Relaxed structures: As2SSe2

In As2SSe2, every As atom was replaced by P or Bi. Each began in the structure of As2SSe2, and the atoms and the lattice relaxed within its symmetry.

As2SSe2 (C2/m), relaxed in LDA (VASP):
{"group": "C2/m", "cell": {"a": 12.911, "b": 3.671, "c": 9.084, "beta": 96.77}, "sites": [["As", "4i", 0.108, 0, 0.4359], ["As", "4i", 0.2031, 0.5, 0.135], ["S", "4i", 0.1334, 0, 0.9651], ["Se", "4i", 0.0226, 0.5, 0.2743], ["Se", "4i", 0.2204, 0.5, 0.6597]]}

As2SSe2 (C2/m), relaxed in vdW-DF2 (VASP):
{"group": "C2/m", "cell": {"a": 14.332, "b": 3.864, "c": 10.09, "beta": 97.91}, "sites": [["As", "4i", 0.1083, 0, 0.4143], ["As", "4i", 0.2084, 0.5, 0.1275], ["S", "4i", 0.144, 0, 0.9519], ["Se", "4i", 0.022, 0.5, 0.2775], ["Se", "4i", 0.2336, 0.5, 0.6736]]}

P2SSe2 (C2/m), relaxed in LDA (VASP):
{"group": "C2/m", "cell": {"a": 12.791, "b": 3.5, "c": 8.821, "beta": 94.86}, "sites": [["P", "4i", 0.1038, 0, 0.4241], ["P", "4i", 0.2089, 0.5, 0.1354], ["S", "4i", 0.141, 0, 0.9658], ["Se", "4i", 0.0235, 0.5, 0.2734], ["Se", "4i", 0.2281, 0.5, 0.6655]]}

P2SSe2 (C2/m), relaxed in HSE06+D3(BJ) (our DFT code):
{"group": "C2/m", "cell": {"a": 13.046, "b": 3.46, "c": 8.945, "beta": 94.0}, "sites": [["P", "4i", 0.099, 0, 0.4139], ["P", "4i", 0.2091, 0.5, 0.1331], ["S", "4i", 0.1454, 0, 0.9605], ["Se", "4i", 0.02, 0.5, 0.2729], ["Se", "4i", 0.2379, 0.5, 0.6709]]}

Bi2SSe2 (C2/m), unstable to distortion according to a learned potential, relaxed in r2SCAN+D3(BJ) (our DFT code):
{"group": "C2/m", "cell": {"a": 14.585, "b": 4.074, "c": 9.864, "beta": 96.73}, "sites": [["Bi", "4i", 0.1168, 0, 0.4641], ["Bi", "4i", 0.1885, 0.5, 0.1271], ["S", "4i", 0.1373, 0, 0.9514], ["Se", "4i", 0.0284, 0.5, 0.3007], ["Se", "4i", 0.228, 0.5, 0.6626]]}

Bi2SSe2 (C2/m), unstable to distortion according to a learned potential, relaxed in rVV10 (our DFT code):
{"group": "C2/m", "cell": {"a": 14.281, "b": 4.167, "c": 10.136, "beta": 99.12}, "sites": [["Bi", "4i", 0.1132, 0, 0.4478], ["Bi", "4i", 0.1896, 0.5, 0.1262], ["S", "4i", 0.1305, 0, 0.9533], ["Se", "4i", 0.021, 0.5, 0.2813], ["Se", "4i", 0.2201, 0.5, 0.6606]]}

Bi2SSe2 (C2/m), unstable to distortion according to a learned potential, relaxed in HSE06+D3(BJ) (our DFT code):
{"group": "C2/m", "cell": {"a": 14.113, "b": 4.028, "c": 9.634, "beta": 97.77}, "sites": [["Bi", "4i", 0.1141, 0, 0.4627], ["Bi", "4i", 0.1846, 0.5, 0.1241], ["S", "4i", 0.1338, 0, 0.9439], ["Se", "4i", 0.0216, 0.5, 0.2948], ["Se", "4i", 0.2272, 0.5, 0.6631]]}

Bi2SSe2 (C2/m), unstable to distortion according to a learned potential, relaxed in LDA (SIESTA):
{"group": "C2/m", "cell": {"a": 13.876, "b": 4.074, "c": 9.651, "beta": 99.29}, "sites": [["Bi", "4i", 0.1119, 0, 0.4577], ["Bi", "4i", 0.1825, 0.5, 0.1222], ["S", "4i", 0.128, 0, 0.9375], ["Se", "4i", 0.0146, 0.5, 0.2831], ["Se", "4i", 0.2215, 0.5, 0.6647]]}

P2SSe2 (C2/m), held on the lattice of As2SSe2, relaxed in r2SCAN+D3(BJ) (our DFT code):
{"group": "C2/m", "cell": {"a": 13.71, "b": 3.67, "c": 9.44, "beta": 96.02}, "sites": [["P", "4i", 0.1046, 0, 0.4018], ["P", "4i", 0.2092, 0.5, 0.1244], ["S", "4i", 0.1509, 0, 0.9509], ["Se", "4i", 0.0226, 0.5, 0.277], ["Se", "4i", 0.2441, 0.5, 0.6856]]}

P2SSe2 (C2/m), held on the lattice of As2SSe2, relaxed in rVV10 (our DFT code):
{"group": "C2/m", "cell": {"a": 13.556, "b": 3.781, "c": 9.586, "beta": 97.45}, "sites": [["P", "4i", 0.1036, 0, 0.404], ["P", "4i", 0.2119, 0.5, 0.1264], ["S", "4i", 0.1463, 0, 0.9494], ["Se", "4i", 0.0185, 0.5, 0.2765], ["Se", "4i", 0.2398, 0.5, 0.6809]]}

P2SSe2 (C2/m), held on the lattice of As2SSe2, relaxed in HSE06+D3(BJ) (our DFT code):
{"group": "C2/m", "cell": {"a": 13.169, "b": 3.635, "c": 9.165, "beta": 96.36}, "sites": [["P", "4i", 0.103, 0, 0.4077], ["P", "4i", 0.2093, 0.5, 0.1282], ["S", "4i", 0.1473, 0, 0.9552], ["Se", "4i", 0.0201, 0.5, 0.2761], ["Se", "4i", 0.2395, 0.5, 0.679]]}

P2SSe2 (C2/m), held on the lattice of As2SSe2, relaxed in LDA (SIESTA):
{"group": "C2/m", "cell": {"a": 12.814, "b": 3.702, "c": 9.125, "beta": 97.37}, "sites": [["P", "4i", 0.109, 0, 0.4195], ["P", "4i", 0.21, 0.5, 0.1315], ["S", "4i", 0.1408, 0, 0.9668], ["Se", "4i", 0.0248, 0.5, 0.2735], ["Se", "4i", 0.2245, 0.5, 0.6679]]}
